Relaxed crystal structures

GaTi2GeTe2 (P-4m2), relaxed in r2SCAN:
{"group": "P-4m2", "cell": {"a": 3.733, "c": 8.37}, "sites": [["Ge", "1a", 0, 0, 0], ["Ga", "1b", 0.5, 0.5, 0], ["Ti", "2g", 0, 0.5, 0.2471], ["Te", "2g", 0, 0.5, 0.6317]]}

GaTi4Ge3Te4 (P-42m), relaxed in r2SCAN:
{"group": "P-42m", "cell": {"a": 5.279, "c": 8.405}, "sites": [["Ga", "1a", 0, 0, 0], ["Ge", "1d", 0.5, 0.5, 0], ["Ge", "2e", 0.5, 0, 0], ["Ti", "4n", 0.2528, 0.2528, 0.2433], ["Te", "4n", 0.2485, 0.2485, 0.6321]]}

GaTi4Ge3Te4 (P-42m), relaxed in r2SCAN:
{"group": "P-42m", "cell": {"a": 5.13, "c": 9.824}, "sites": [["Ga", "1a", 0, 0, 0], ["Ge", "1d", 0.5, 0.5, 0], ["Ge", "2e", 0.5, 0, 0], ["Ti", "4n", 0.2526, 0.2526, 0.2108], ["Te", "4n", 0.2483, 0.2483, 0.6642]]}

Ti2GaGeSbTe (P-4m2), relaxed in r2SCAN:
{"group": "P-4m2", "cell": {"a": 3.713, "c": 16.745}, "sites": [["Sb", "2g", 0, 0.5, 0.9393], ["Ti", "2g", 0, 0.5, 0.1225], ["Ga", "2e", 0, 0, 0.2469], ["Ge", "2f", 0.5, 0.5, 0.2465], ["Ti", "2g", 0, 0.5, 0.6283], ["Te", "2g", 0, 0.5, 0.4324]]}

Ti4Ge4AsTe3 (P4mm), relaxed in r2SCAN:
{"group": "P4mm", "cell": {"a": 5.232, "c": 8.204}, "sites": [["Ge", "4d", 0.249, 0.249, 0], ["Ti", "2c", 0.5, 0, 0.2498], ["As", "1a", 0, 0, 0.3583], ["Te", "1b", 0.5, 0.5, 0.372], ["Ti", "1a", 0, 0, 0.7505], ["Ti", "1b", 0.5, 0.5, 0.753], ["Te", "2c", 0.5, 0, 0.6191]]}

Ti2AlGeSbTe (P-4m2), relaxed in r2SCAN:
{"group": "P-4m2", "cell": {"a": 3.723, "c": 16.73}, "sites": [["Sb", "2g", 0, 0.5, 0.9378], ["Ti", "2g", 0, 0.5, 0.1213], ["Al", "2e", 0, 0, 0.2468], ["Ge", "2f", 0.5, 0.5, 0.2461], ["Ti", "2g", 0, 0.5, 0.6275], ["Te", "2g", 0, 0.5, 0.4319]]}

Ti3GaGe2Sb2Te (P-4m2), relaxed in r2SCAN:
{"group": "P-4m2", "cell": {"a": 3.705, "c": 25.073}, "sites": [["Ge", "1a", 0, 0, 0], ["Ge", "1b", 0.5, 0.5, 0], ["Ti", "2g", 0, 0.5, 0.0813], ["Sb", "2g", 0, 0.5, 0.8734], ["Sb", "2g", 0, 0.5, 0.2046], ["Ti", "2g", 0, 0.5, 0.7532], ["Ga", "2e", 0, 0, 0.3295], ["Ge", "2f", 0.5, 0.5, 0.3291], ["Ti", "2g", 0, 0.5, 0.4131], ["Te", "2g", 0, 0.5, 0.546]]}

Ti8SnGe7Sb4Te4 (Cmm2), relaxed in r2SCAN:
{"group": "Cmm2", "cell": {"a": 7.528, "b": 7.53, "c": 16.506}, "sites": [["Ti", "4d", 0.2493, 0, 0], ["Ti", "4d", 0.2577, 0, 0.4954], ["Ti", "4e", 0, 0.2494, 0.2454], ["Ti", "4e", 0, 0.2575, 0.7485], ["Sn", "2a", 0, 0, 0.6206], ["Ge", "2a", 0, 0, 0.1244], ["Ge", "2b", 0, 0.5, 0.1244], ["Ge", "2b", 0, 0.5, 0.6206], ["Ge", "4c", 0.25, 0.25, 0.1244], ["Ge", "4c", 0.25, 0.25, 0.62], ["Sb", "4d", 0.251, 0, 0.3131], ["Sb", "4e", 0, 0.2473, 0.4285], ["Te", "4d", 0.2471, 0, 0.8115], ["Te", "4e", 0, 0.2515, 0.9365]]}

Ti4GaGe3Sb3Te (P-4m2), relaxed in r2SCAN:
{"group": "P-4m2", "cell": {"a": 3.705, "c": 33.292}, "sites": [["Sb", "2g", 0, 0.5, 0.9714], ["Ti", "2g", 0, 0.5, 0.0626], ["Ge", "2e", 0, 0, 0.1235], ["Ge", "2f", 0.5, 0.5, 0.1236], ["Ti", "2g", 0, 0.5, 0.8152], ["Sb", "2g", 0, 0.5, 0.219], ["Sb", "2g", 0, 0.5, 0.7224], ["Ti", "2g", 0, 0.5, 0.3095], ["Ga", "2e", 0, 0, 0.3717], ["Ge", "2f", 0.5, 0.5, 0.3716], ["Ti", "2g", 0, 0.5, 0.5652], ["Te", "2g", 0, 0.5, 0.4655]]}

GaTi2GeTe2 (P-4m2), relaxed in r2SCAN:
{"group": "P-4m2", "cell": {"a": 3.628, "c": 9.81}, "sites": [["Ge", "1a", 0, 0, 0], ["Ga", "1b", 0.5, 0.5, 0], ["Ti", "2g", 0, 0.5, 0.2139], ["Te", "2g", 0, 0.5, 0.6641]]}

Ti4GaGe3Sb3Te (P-4m2), relaxed in PBEsol:
{"group": "P-4m2", "cell": {"a": 3.679, "c": 32.714}, "sites": [["Sb", "2g", 0, 0.5, 0.971], ["Ti", "2g", 0, 0.5, 0.0629], ["Ge", "2e", 0, 0, 0.1245], ["Ge", "2f", 0.5, 0.5, 0.1245], ["Ti", "2g", 0, 0.5, 0.8138], ["Sb", "2g", 0, 0.5, 0.2204], ["Sb", "2g", 0, 0.5, 0.7207], ["Ti", "2g", 0, 0.5, 0.3113], ["Ga", "2e", 0, 0, 0.374], ["Ge", "2f", 0.5, 0.5, 0.3737], ["Ti", "2g", 0, 0.5, 0.5626], ["Te", "2g", 0, 0.5, 0.4676]]}

Ti4GaGe3Sb3Te (P4/nmm), relaxed in r2SCAN:
{"group": "P4/nmm", "origin": 2, "cell": {"a": 3.708, "c": 33.114}, "sites": [["Ga", "2a", 0.75, 0.25, 0], ["Ti", "2c", 0.25, 0.25, 0.0644], ["Te", "2c", 0.25, 0.25, 0.9056], ["Sb", "2c", 0.25, 0.25, 0.1576], ["Ti", "2c", 0.25, 0.25, 0.8108], ["Ge", "4f", 0.75, 0.25, 0.2514], ["Ti", "2c", 0.25, 0.25, 0.3126], ["Sb", "2c", 0.25, 0.25, 0.6531], ["Sb", "2c", 0.25, 0.25, 0.4046], ["Ti", "2c", 0.25, 0.25, 0.5615], ["Ge", "2b", 0.75, 0.25, 0.5]]}

Ti4GaGe3Sb3Te (Pm), relaxed in r2SCAN:
{"group": "Pm", "cell": {"a": 6.775, "b": 3.725, "c": 9.103, "beta": 89.87}, "sites": [["Ti", "1a", 0.245, 0, 0.338], ["Ti", "1a", 0.7333, 0, 0.1581], ["Ti", "1b", 0.2425, 0.5, 0.8249], ["Ti", "1b", 0.7468, 0.5, 0.6594], ["Te", "1a", 0.0686, 0, 0.6366], ["Sb", "1a", 0.5733, 0, 0.8557], ["Sb", "1b", 0.4024, 0.5, 0.1329], ["Sb", "1b", 0.9185, 0.5, 0.3382], ["Ga", "1a", 0.1115, 0, 0.0372], ["Ge", "1a", 0.6166, 0, 0.4518], ["Ge", "1b", 0.3899, 0.5, 0.5348], ["Ge", "1b", 0.8764, 0.5, 0.9538]]}

Ti4GaGe3Sb3Te (P-4m2), relaxed in r2SCAN:
{"group": "P-4m2", "cell": {"a": 3.687, "c": 34.479}, "sites": [["Sb", "2g", 0, 0.5, 0.9711], ["Ti", "2g", 0, 0.5, 0.0596], ["Ga", "2e", 0, 0, 0.1202], ["Ge", "2f", 0.5, 0.5, 0.1203], ["Ti", "2g", 0, 0.5, 0.8192], ["Sb", "2g", 0, 0.5, 0.2111], ["Sb", "2g", 0, 0.5, 0.7326], ["Ti", "2g", 0, 0.5, 0.3016], ["Ge", "2e", 0, 0, 0.36], ["Ge", "2f", 0.5, 0.5, 0.3599], ["Ti", "2g", 0, 0.5, 0.5806], ["Te", "2g", 0, 0.5, 0.4545]]}
